Relaxed structures from a DFT study of B2H6 adsorbed on fluorinated monoclinic ZrO2(-111), with 18.0 F per nm²

They can include metastable forms and reference structures, such as a clean host or a free molecule. Learned potentials proposed many of the starting structures, and made any amorphous part.

A slab (B2F48H6O48Zr36), relaxed in r2SCAN+rVV10 with the first 48 atoms held:
140
Lattice="11.9703 0 0 -4.9808 11.1149 0 0 0 32" pbc="T T F"
F 9.416 1.998 5.005
F 3.769 5.708 5.004
F -1.879 9.416 5
F 6.556 1.361 5.582
F 0.907 5.067 5.582
F 7.224 8.771 5.582
F 2.499 2.95 5.812
F 8.819 6.657 5.812
F 3.168 10.36 5.813
F -0.054 2.424 5.918
F 6.268 6.127 5.92
F 0.618 9.832 5.919
F 1.662 0.015 6.116
F 7.983 3.722 6.116
F 2.332 7.427 6.116
F 10.669 0.321 6.457
F 5.018 4.027 6.457
F -0.633 7.733 6.457
Zr 9.733 2.516 6.792
Zr 4.082 6.221 6.792
Zr -1.568 9.925 6.79
O 4.276 0.652 6.855
O -1.375 4.358 6.854
O 4.945 8.062 6.856
Zr 6.382 0.217 7.083
Zr 0.731 3.923 7.081
Zr 7.05 7.628 7.082
Zr 3.832 2.529 7.253
Zr -1.818 6.235 7.253
Zr 4.502 9.94 7.253
F 8.421 0.907 7.529
F 2.77 4.612 7.528
F -2.88 8.319 7.529
Zr 0.495 0.382 7.725
Zr 6.815 4.087 7.724
Zr 1.165 7.793 7.724
F 1.828 2.098 7.913
F 8.149 5.802 7.914
F 2.499 9.507 7.915
O 5.924 2.207 7.965
O 0.273 5.912 7.965
O 6.593 9.617 7.966
O -0.662 2.122 8.224
O 5.658 5.827 8.225
O 0.008 9.533 8.225
O 8.57 3.279 8.473
O 2.92 6.984 8.473
O -2.73 10.69 8.473
O 3.852 2.961 9.197
O -1.798 6.674 9.196
O 4.521 10.375 9.208
O 6.663 0.242 9.525
O 1.005 3.945 9.508
O 7.322 7.657 9.514
O 0.222 0.289 9.841
O 6.545 3.99 9.84
O 0.894 7.7 9.839
Zr 5.558 2.019 10.128
Zr -0.094 5.724 10.123
Zr 6.222 9.434 10.138
O 4.253 0.462 10.31
Zr -0.284 2.363 10.335
O -1.401 4.167 10.298
Zr 6.035 6.068 10.332
O 4.921 7.872 10.32
Zr 0.389 9.774 10.34
Zr 8.609 3.542 10.54
Zr 2.954 7.242 10.542
Zr -2.693 10.951 10.544
O 9.721 1.736 10.567
O 4.069 5.44 10.556
O -1.577 9.148 10.567
Zr 2.769 3.882 10.745
Zr -2.88 7.59 10.745
Zr 8.428 0.172 10.771
O 1.78 1.908 11.031
O 8.093 5.617 11.025
O 2.454 9.312 11.041
O 7.325 1.955 11.385
O 1.665 5.66 11.362
O -3.977 9.371 11.37
O 4.478 2.94 11.677
O -1.176 6.634 11.677
O 5.143 10.341 11.716
O -0.245 2.643 12.398
O 6.056 6.311 12.403
O 0.425 10.039 12.406
O 8.991 3.811 12.646
O 2.662 0.086 12.661
O 3.321 7.459 12.655
O 2.401 3.699 12.898
O -3.248 7.394 12.892
O 3.066 11.089 12.932
F 0.175 0.115 12.964
F 6.502 3.802 12.971
F 0.841 7.509 12.964
Zr 1.511 1.826 13.14
Zr 7.83 5.527 13.139
Zr 2.18 9.217 13.146
F 6.245 8.665 13.348
F 5.537 1.293 13.352
F -0.098 4.989 13.356
Zr 4.487 3.369 13.626
Zr -1.16 7.065 13.623
Zr 5.181 10.777 13.674
Zr 7.594 1.976 13.764
Zr 1.948 5.687 13.79
Zr -3.687 9.381 13.79
O 9.698 1.557 13.94
O 4.048 5.248 14.027
O -1.577 8.95 13.986
Zr -1.415 3.395 14.088
Zr 4.91 7.084 14.088
Zr -0.737 10.8 14.107
F 3.289 1.881 14.431
F -2.353 5.577 14.433
F 3.999 9.225 14.382
F 0.328 2.159 14.75
F 6.668 5.89 14.755
F 1.02 9.59 14.761
F 8.397 3.446 14.959
F 2.735 7.17 14.974
F 6.625 10.289 15.037
F -2.856 10.846 14.986
F 5.804 2.978 15.075
F 0.182 6.65 15.065
F 7.346 0.871 15.283
F 1.769 4.525 15.282
F 8.165 8.198 15.278
H 9.484 0.073 15.934
F 4.581 0.205 15.891
F -1.101 3.873 15.887
F 5.242 7.601 15.886
H 2.851 9.204 17.046
B 4.716 10.893 17.078
H 4.869 9.606 17.177
H 10.556 0.346 17.663
H 3.581 11.006 17.707
B 3.674 9.683 17.754
H 3.805 9.366 18.89

A slab (B2F48H6O48Zr36), relaxed in r2SCAN+rVV10 with the first 48 atoms held:
140
Lattice="11.9703 0 0 -4.9808 11.1149 0 0 0 32" pbc="T T F"
F 9.416 1.998 5.005
F 3.769 5.708 5.004
F -1.879 9.416 5
F 6.556 1.361 5.582
F 0.907 5.067 5.582
F 7.224 8.771 5.582
F 2.499 2.95 5.812
F 8.819 6.657 5.812
F 3.168 10.36 5.813
F -0.054 2.424 5.918
F 6.268 6.127 5.92
F 0.618 9.832 5.919
F 1.662 0.015 6.116
F 7.983 3.722 6.116
F 2.332 7.427 6.116
F 10.669 0.321 6.457
F 5.018 4.027 6.457
F -0.633 7.733 6.457
Zr 9.733 2.516 6.792
Zr 4.082 6.221 6.792
Zr -1.568 9.925 6.79
O 4.276 0.652 6.855
O -1.375 4.358 6.854
O 4.945 8.062 6.856
Zr 6.382 0.217 7.083
Zr 0.731 3.923 7.081
Zr 7.05 7.628 7.082
Zr 3.832 2.529 7.253
Zr -1.818 6.235 7.253
Zr 4.502 9.94 7.253
F 8.421 0.907 7.529
F 2.77 4.612 7.528
F -2.88 8.319 7.529
Zr 0.495 0.382 7.725
Zr 6.815 4.087 7.724
Zr 1.165 7.793 7.724
F 1.828 2.098 7.913
F 8.149 5.802 7.914
F 2.499 9.507 7.915
O 5.924 2.207 7.965
O 0.273 5.912 7.965
O 6.593 9.617 7.966
O -0.662 2.122 8.224
O 5.658 5.827 8.225
O 0.008 9.533 8.225
O 8.57 3.279 8.473
O 2.92 6.984 8.473
O -2.73 10.69 8.473
O 3.852 2.961 9.197
O -1.798 6.674 9.195
O 4.521 10.374 9.208
O 6.663 0.242 9.525
O 1.005 3.944 9.508
O 7.321 7.657 9.514
O 0.222 0.289 9.841
O 6.545 3.99 9.84
O 0.894 7.701 9.839
Zr 5.558 2.019 10.128
Zr -0.094 5.724 10.123
Zr 6.222 9.434 10.139
O 4.253 0.462 10.311
Zr -0.284 2.363 10.334
O -1.401 4.167 10.298
Zr 6.035 6.068 10.332
O 4.921 7.872 10.32
Zr 0.389 9.774 10.34
Zr 8.609 3.543 10.54
Zr 2.954 7.242 10.542
Zr -2.692 10.951 10.544
O 9.722 1.736 10.566
O 4.069 5.44 10.556
O -1.577 9.148 10.567
Zr 2.77 3.883 10.745
Zr -2.88 7.589 10.744
Zr 8.429 0.173 10.771
O 1.781 1.908 11.031
O 8.093 5.617 11.025
O 2.454 9.312 11.041
O 7.325 1.955 11.385
O 1.665 5.66 11.361
O -3.977 9.372 11.37
O 4.478 2.94 11.677
O -1.176 6.633 11.677
O 5.143 10.341 11.717
O -0.244 2.643 12.398
O 6.057 6.311 12.403
O 0.425 10.039 12.405
O 8.992 3.812 12.646
O 2.661 0.086 12.662
O 3.32 7.458 12.655
O 2.402 3.7 12.898
O -3.247 7.394 12.892
O 3.066 11.089 12.932
F 0.174 0.115 12.964
F 6.502 3.803 12.97
F 0.841 7.509 12.963
Zr 1.511 1.826 13.14
Zr 7.83 5.527 13.14
Zr 2.18 9.217 13.146
F 6.245 8.665 13.348
F 5.537 1.293 13.351
F -0.098 4.99 13.356
Zr 4.488 3.369 13.626
Zr -1.159 7.066 13.623
Zr 5.182 10.777 13.675
Zr 7.594 1.977 13.764
Zr 1.948 5.688 13.789
Zr -3.686 9.382 13.79
O 9.698 1.557 13.94
O 4.049 5.249 14.027
O -1.577 8.951 13.986
Zr -1.415 3.395 14.087
Zr 4.911 7.084 14.088
Zr -0.737 10.8 14.107
F 3.29 1.881 14.431
F -2.353 5.577 14.433
F 3.999 9.224 14.381
F 0.328 2.159 14.75
F 6.669 5.89 14.755
F 1.02 9.59 14.761
F 8.397 3.447 14.959
F 2.735 7.171 14.974
F 6.625 10.29 15.037
F -2.855 10.845 14.987
F 5.805 2.977 15.074
F 0.182 6.651 15.064
F 7.348 0.871 15.282
F 1.771 4.526 15.282
F 8.166 8.198 15.278
H 9.482 0.067 15.931
F 4.582 0.206 15.891
F -1.101 3.873 15.887
F 5.243 7.601 15.887
H 2.848 9.204 17.049
B 4.715 10.89 17.076
H 4.867 9.604 17.18
H 10.557 0.343 17.659
H 3.581 11.007 17.706
B 3.672 9.684 17.755
H 3.804 9.37 18.892

A slab (B2F48H6O48Zr36), relaxed in r2SCAN+rVV10 with the first 48 atoms held:
140
Lattice="11.9703 0 0 -4.9808 11.1149 0 0 0 32" pbc="T T F"
F 9.416 1.998 5.005
F 3.769 5.708 5.004
F -1.879 9.416 5
F 6.556 1.361 5.582
F 0.907 5.067 5.582
F 7.224 8.771 5.582
F 2.499 2.95 5.812
F 8.819 6.657 5.812
F 3.168 10.36 5.813
F -0.054 2.424 5.918
F 6.268 6.127 5.92
F 0.618 9.832 5.919
F 1.662 0.015 6.116
F 7.983 3.722 6.116
F 2.332 7.427 6.116
F 10.669 0.321 6.457
F 5.018 4.027 6.457
F -0.633 7.733 6.457
Zr 9.733 2.516 6.792
Zr 4.082 6.221 6.792
Zr -1.568 9.925 6.79
O 4.276 0.652 6.855
O -1.375 4.358 6.854
O 4.945 8.062 6.856
Zr 6.382 0.217 7.083
Zr 0.731 3.923 7.081
Zr 7.05 7.628 7.082
Zr 3.832 2.529 7.253
Zr -1.818 6.235 7.253
Zr 4.502 9.94 7.253
F 8.421 0.907 7.529
F 2.77 4.612 7.528
F -2.88 8.319 7.529
Zr 0.495 0.382 7.725
Zr 6.815 4.087 7.724
Zr 1.165 7.793 7.724
F 1.828 2.098 7.913
F 8.149 5.802 7.914
F 2.499 9.507 7.915
O 5.924 2.207 7.965
O 0.273 5.912 7.965
O 6.593 9.617 7.966
O -0.662 2.122 8.224
O 5.658 5.827 8.225
O 0.008 9.533 8.225
O 8.57 3.279 8.473
O 2.92 6.984 8.473
O -2.73 10.69 8.473
O 3.852 2.961 9.197
O -1.798 6.674 9.195
O 4.521 10.374 9.208
O 6.663 0.242 9.525
O 1.005 3.944 9.508
O 7.321 7.657 9.513
O 0.222 0.289 9.841
O 6.545 3.99 9.84
O 0.894 7.7 9.839
Zr 5.558 2.019 10.129
Zr -0.093 5.724 10.123
Zr 6.222 9.434 10.138
O 4.253 0.462 10.312
Zr -0.284 2.363 10.335
O -1.401 4.167 10.297
Zr 6.035 6.068 10.332
O 4.921 7.872 10.32
Zr 0.389 9.774 10.341
Zr 8.609 3.542 10.54
Zr 2.954 7.242 10.542
Zr -2.693 10.951 10.544
O 9.722 1.736 10.566
O 4.069 5.44 10.556
O -1.577 9.148 10.567
Zr 2.771 3.882 10.746
Zr -2.88 7.589 10.744
Zr 8.428 0.172 10.771
O 1.781 1.907 11.032
O 8.093 5.618 11.024
O 2.454 9.312 11.041
O 7.326 1.955 11.384
O 1.665 5.66 11.362
O -3.977 9.371 11.369
O 4.479 2.939 11.678
O -1.176 6.633 11.676
O 5.142 10.34 11.716
O -0.244 2.644 12.397
O 6.056 6.31 12.403
O 0.424 10.038 12.407
O 8.993 3.814 12.645
O 2.659 0.083 12.662
O 3.321 7.459 12.655
O 2.401 3.699 12.899
O -3.248 7.395 12.892
O 3.066 11.088 12.934
F 0.173 0.115 12.963
F 6.503 3.801 12.973
F 0.841 7.509 12.963
Zr 1.511 1.825 13.141
Zr 7.831 5.528 13.139
Zr 2.18 9.217 13.147
F 6.245 8.665 13.347
F 5.538 1.292 13.354
F -0.098 4.99 13.355
Zr 4.488 3.369 13.628
Zr -1.159 7.066 13.622
Zr 5.181 10.777 13.674
Zr 7.595 1.976 13.765
Zr 1.948 5.687 13.79
Zr -3.687 9.382 13.789
O 9.698 1.558 13.935
O 4.048 5.249 14.028
O -1.577 8.95 13.989
Zr -1.414 3.396 14.086
Zr 4.91 7.084 14.087
Zr -0.738 10.799 14.108
F 3.289 1.879 14.43
F -2.352 5.577 14.433
F 4 9.224 14.383
F 0.327 2.159 14.75
F 6.669 5.89 14.755
F 1.02 9.589 14.762
F 8.397 3.447 14.958
F 2.734 7.171 14.974
F 6.625 10.29 15.037
F -2.857 10.846 14.986
F 5.803 2.978 15.077
F 0.182 6.651 15.064
F 7.347 0.873 15.284
F 1.77 4.526 15.283
F 8.163 8.2 15.278
H 9.475 0.07 15.922
F 4.579 0.205 15.892
F -1.101 3.872 15.887
F 5.243 7.598 15.886
H 2.896 9.191 17.085
B 4.741 10.901 17.061
H 4.912 9.618 17.163
H 10.587 0.373 17.619
H 3.62 11.006 17.715
B 3.731 9.683 17.769
H 3.896 9.377 18.903

A slab (B2F48H6O48Zr36), relaxed in r2SCAN+rVV10 with the first 48 atoms held:
140
Lattice="11.9703 0 0 -4.9808 11.1149 0 0 0 32" pbc="T T F"
F 9.416 1.998 5.005
F 3.769 5.708 5.004
F -1.879 9.416 5
F 6.556 1.361 5.582
F 0.907 5.067 5.582
F 7.224 8.771 5.582
F 2.499 2.95 5.812
F 8.819 6.657 5.812
F 3.168 10.36 5.813
F -0.054 2.424 5.918
F 6.268 6.127 5.92
F 0.618 9.832 5.919
F 1.662 0.015 6.116
F 7.983 3.722 6.116
F 2.332 7.427 6.116
F 10.669 0.321 6.457
F 5.018 4.027 6.457
F -0.633 7.733 6.457
Zr 9.733 2.516 6.792
Zr 4.082 6.221 6.792
Zr -1.568 9.925 6.79
O 4.276 0.652 6.855
O -1.375 4.358 6.854
O 4.945 8.062 6.856
Zr 6.382 0.217 7.083
Zr 0.731 3.923 7.081
Zr 7.05 7.628 7.082
Zr 3.832 2.529 7.253
Zr -1.818 6.235 7.253
Zr 4.502 9.94 7.253
F 8.421 0.907 7.529
F 2.77 4.612 7.528
F -2.88 8.319 7.529
Zr 0.495 0.382 7.725
Zr 6.815 4.087 7.724
Zr 1.165 7.793 7.724
F 1.828 2.098 7.913
F 8.149 5.802 7.914
F 2.499 9.507 7.915
O 5.924 2.207 7.965
O 0.273 5.912 7.965
O 6.593 9.617 7.966
O -0.662 2.122 8.224
O 5.658 5.827 8.225
O 0.008 9.533 8.225
O 8.57 3.279 8.473
O 2.92 6.984 8.473
O -2.73 10.69 8.473
O 3.852 2.968 9.196
O -1.799 6.67 9.208
O 4.522 10.372 9.197
O 6.655 0.239 9.508
O 1.002 3.952 9.514
O 7.332 7.652 9.526
O 0.225 0.285 9.84
O 6.544 3.995 9.839
O 0.892 7.699 9.841
Zr 5.557 2.019 10.123
Zr -0.098 5.729 10.138
Zr 6.228 9.429 10.129
O 4.25 0.462 10.299
Zr -0.285 2.364 10.332
O -1.399 4.167 10.319
Zr 6.04 6.069 10.34
O 4.922 7.872 10.31
Zr 0.386 9.772 10.335
Zr 8.604 3.537 10.542
Zr 2.958 7.246 10.544
Zr -2.691 10.952 10.54
O 9.719 1.735 10.556
O 4.074 5.443 10.567
O -1.579 9.146 10.567
Zr 8.42 0.178 10.745
Zr 2.771 3.884 10.744
Zr -2.872 7.582 10.771
O 1.773 1.913 11.025
O 8.105 5.607 11.041
O 2.45 9.318 11.031
O 7.315 1.955 11.362
O 1.673 5.667 11.37
O -3.975 9.365 11.385
O 4.475 2.929 11.677
O -1.177 6.635 11.716
O 5.148 10.35 11.677
O -0.264 2.606 12.402
O 6.075 6.334 12.405
O 0.425 10.053 12.398
O 2.671 0.106 12.646
O 8.97 3.753 12.655
O 3.33 7.495 12.662
O 2.403 3.689 12.892
O -3.254 7.384 12.932
O 3.071 11.109 12.898
F 0.182 0.097 12.971
F 6.491 3.804 12.963
F 0.844 7.525 12.964
Zr 1.511 1.823 13.139
Zr 7.83 5.512 13.146
Zr 2.18 9.236 13.141
F -0.074 4.96 13.349
F 5.552 1.284 13.356
F 6.207 8.703 13.352
Zr 4.491 3.36 13.623
Zr 5.157 10.779 13.627
Zr -1.138 7.072 13.675
Zr 7.598 1.983 13.79
Zr 1.965 5.677 13.789
Zr -3.706 9.387 13.764
O -1.602 8.967 13.939
O 9.699 1.544 14.027
O 4.074 5.246 13.985
Zr -1.409 3.379 14.088
Zr 4.913 7.095 14.107
Zr -0.745 10.805 14.088
F 3.297 1.871 14.433
F -2.32 5.519 14.38
F 3.959 9.29 14.431
F 0.349 2.186 14.755
F 6.67 5.885 14.761
F 0.997 9.569 14.751
F 8.385 3.466 14.974
F 0.306 6.585 15.037
F 2.796 7.14 14.987
F -2.903 10.855 14.959
F 5.833 2.946 15.065
F 6.473 10.388 15.076
F 7.42 0.821 15.282
F 1.847 4.494 15.278
F 8.016 8.281 15.282
F 4.55 0.169 15.888
F -1.078 3.895 15.887
H -1.82 7.474 15.927
F 5.251 7.615 15.891
H 8.501 5.494 17.048
B -1.607 7.185 17.073
H -1.451 5.9 17.178
H -2.742 7.3 17.701
H -0.748 7.757 17.655
B -2.647 5.977 17.753
H -2.514 5.667 18.89
